Relaxed surfaces of NbTi2Al3 (Cmmm)

Miller indices refer to the conventional cell with roughly a = 4.0 Å, b = 12.0 Å, c = 4.1 Å. A slab's termination, or an adsorbate's site, needn't be the most stable one. Unless it was free, the lattice is the bulk crystal's, which may come from another functional.

A (010) slab (9 Al, 3 Nb and 6 Ti atoms), relaxed in r2SCAN:
18
Lattice="3.9791 0 0 0 4.0867 0 0 0 30.7649" pbc="T T F"
Ti 1.99 0 7.436
Al 0 2.043 7.418
Nb 0 0 9.405
Al 1.99 2.043 9.353
Ti 1.99 0 11.399
Al 0 2.043 11.416
Ti 0 0 13.385
Al 1.99 2.043 13.372
Nb 1.99 0 15.382
Al 0 2.043 15.382
Ti 0 0 17.379
Al 1.99 2.043 17.393
Al 0 2.043 19.349
Ti 1.99 0 19.366
Nb 0 0 21.36
Al 1.99 2.043 21.412
Ti 1.99 0 23.329
Al 0 2.043 23.347

A (100) slab (18 Al, 6 Nb and 12 Ti atoms), relaxed in r2SCAN:
36
Lattice="4.0867 0 0 0 11.9587 0 0 0 24.7277" pbc="T T F"
Al 2.043 0 7.395
Ti 0 1.976 7.421
Al 2.043 3.974 7.41
Al 2.043 7.985 7.41
Ti 0 9.982 7.421
Nb 0 5.979 7.489
Al 2.043 2.001 9.336
Al 2.043 5.979 9.348
Al 2.043 9.958 9.336
Nb 0 0 9.399
Ti 0 3.967 9.387
Ti 0 7.992 9.387
Al 2.043 0 11.378
Ti 0 1.983 11.387
Al 2.043 3.96 11.361
Nb 0 5.979 11.365
Al 2.043 7.998 11.361
Ti 0 9.976 11.387
Ti 0 3.997 13.341
Ti 0 7.962 13.341
Nb 0 0 13.363
Al 2.043 2.019 13.367
Al 2.043 5.979 13.35
Al 2.043 9.94 13.367
Ti 0 2.012 15.34
Nb 0 5.979 15.329
Ti 0 9.946 15.34
Al 2.043 0 15.379
Al 2.043 3.978 15.391
Al 2.043 7.98 15.391
Nb 0 0 17.239
Al 2.043 2.006 17.318
Ti 0 4.003 17.307
Al 2.043 5.979 17.333
Ti 0 7.956 17.307
Al 2.043 9.953 17.318

A (131) slab (15 Al, 5 Nb and 10 Ti atoms), relaxed in r2SCAN:
30
Lattice="5.7038 0 0 -1.5401 7.3512 0 0 0 24.0788" pbc="T T F"
Al -0.107 1.69 7.293
Al 1.26 4.127 7.338
Al 2.653 6.575 7.293
Ti 4.113 4.116 7.461
Ti -0.183 6.587 7.458
Nb 2.758 1.661 7.58
Nb 5.663 0.02 9.701
Ti 1.372 2.461 9.73
Al 4.228 2.483 9.738
Al -0.089 4.901 9.695
Ti 2.769 4.911 9.721
Al 1.284 7.342 9.732
Al 1.459 0.803 12.046
Ti 4.325 0.782 12.048
Al 2.857 3.232 12.033
Ti -0.009 3.252 12.031
Nb 1.388 5.693 12.039
Al 4.24 5.693 12.039
Al 0.088 1.551 14.341
Ti 2.944 1.573 14.349
Al 1.492 4.043 14.347
Nb 4.357 4.014 14.378
Ti 0.007 6.474 14.357
Al 2.865 6.485 14.384
Nb 1.558 2.374 16.499
Ti 2.959 4.798 16.621
Ti -1.337 7.27 16.618
Al 1.516 7.259 16.741
Al 4.422 2.344 16.786
Al 0.123 4.811 16.786

A (151) slab (18 Al, 6 Nb and 12 Ti atoms), relaxed in r2SCAN:
36
Lattice="5.7038 0 0 1.2358 9.3032 0 0 0 25.1938" pbc="T T F"
Al 5.312 9.186 7.442
Ti 2.489 9.091 7.568
Al 5.551 2.217 7.917
Nb 2.695 2.13 8.2
Al 1.271 4.575 8.548
Ti 4.127 4.521 8.661
Al 2.717 6.91 9.221
Ti 5.562 6.973 9.19
Nb 5.632 0.032 9.845
Al 4.026 9.263 9.89
Ti 1.344 2.382 10.472
Al 4.201 2.404 10.484
Al 5.626 4.752 11.001
Ti 2.782 4.756 11.07
Al 1.35 7.133 11.645
Nb 4.23 7.091 11.727
Al 1.468 0.187 12.308
Ti 4.336 0.178 12.319
Al 2.848 2.564 12.886
Ti 5.684 2.573 12.875
Al 4.202 4.921 13.548
Nb 1.322 4.964 13.467
Ti 2.77 7.298 14.124
Al 5.629 7.302 14.193
Al 0.115 0.347 14.71
Ti 2.972 0.368 14.722
Nb 4.388 2.719 15.348
Al 1.526 2.791 15.304
Al 2.835 5.145 15.973
Ti 5.694 5.081 16.003
Ti 1.425 7.533 16.532
Al 4.28 7.479 16.646
Nb 1.621 0.621 16.994
Al 4.468 0.534 17.277
Ti 3.063 2.964 17.626
Al 5.944 2.868 17.752
